Relaxed structures: GaAs/AlP on GaAs(110)

Each layer is strained to the substrate's lattice, and an alloy is one quasirandom cell.

A superlattice of the two layers (Al8As8Ga8P8), relaxed in r2SCAN:
32
Lattice="3.9959 0 0 0 5.651 0 0 0 31.1598" pbc="T T T"
Ga 0 0.031 0.972
As 1.998 4.247 0.984
As 0 1.433 2.984
Ga 1.998 2.853 2.997
Ga 0 0.023 4.987
As 1.998 4.26 4.996
As 0 1.432 6.989
Ga 1.998 2.846 6.993
Ga 0 0.021 8.99
As 1.998 4.258 8.994
As 0 1.434 10.987
Ga 1.998 2.848 10.996
Ga 0 0.028 12.987
As 1.998 4.258 12.999
As 0 1.421 14.999
Ga 1.998 2.857 15.012
P 1.998 4.243 16.947
Al 0 5.594 16.963
P 0 1.412 18.838
Al 1.998 2.782 18.828
P 1.998 4.236 20.723
Al 0 5.614 20.731
P 0 1.412 22.626
Al 1.998 2.79 22.621
P 1.998 4.238 24.517
Al 0 5.615 24.522
P 0 1.411 26.42
Al 1.998 2.788 26.412
P 1.998 4.237 28.305
Al 0 5.608 28.315
P 0 1.417 30.197
Al 1.998 2.769 30.18
